Relaxed structures: CsPo

The crystal structure of CsPo was changed from Pbam to P63/mmc, rocksalt or zinc blende. The composition was held, and the atoms and the lattice relaxed within each structure's symmetry.

CsPo (Pbam), relaxed in r2SCAN (VASP):
{"group": "Pbam", "cell": {"a": 6.259, "b": 11.81, "c": 5.255}, "sites": [["Cs", "4g", 0.1743, 0.1343, 0], ["Po", "4h", 0.1414, 0.3969, 0.5]]}

CsPo (P63/mmc), relaxed in PBEsol (VASP):
{"group": "P6_3/mmc", "cell": {"a": 6.168, "c": 6.49}, "sites": [["Cs", "2c", "1/3", "2/3", 0.25], ["Po", "2a", 0, 0, 0]]}

CsPo (Fm-3m), relaxed in PBEsol (VASP):
{"group": "Fm-3m", "cell": {"a": 7.665}, "sites": [["Cs", "4a", 0, 0, 0], ["Po", "4b", 0, 0, 0.5]]}

CsPo (F-43m), relaxed in PBEsol (VASP):
{"group": "F-43m", "cell": {"a": 8.688}, "sites": [["Cs", "4a", 0, 0, 0], ["Po", "4d", 0.25, 0.25, 0.75]]}
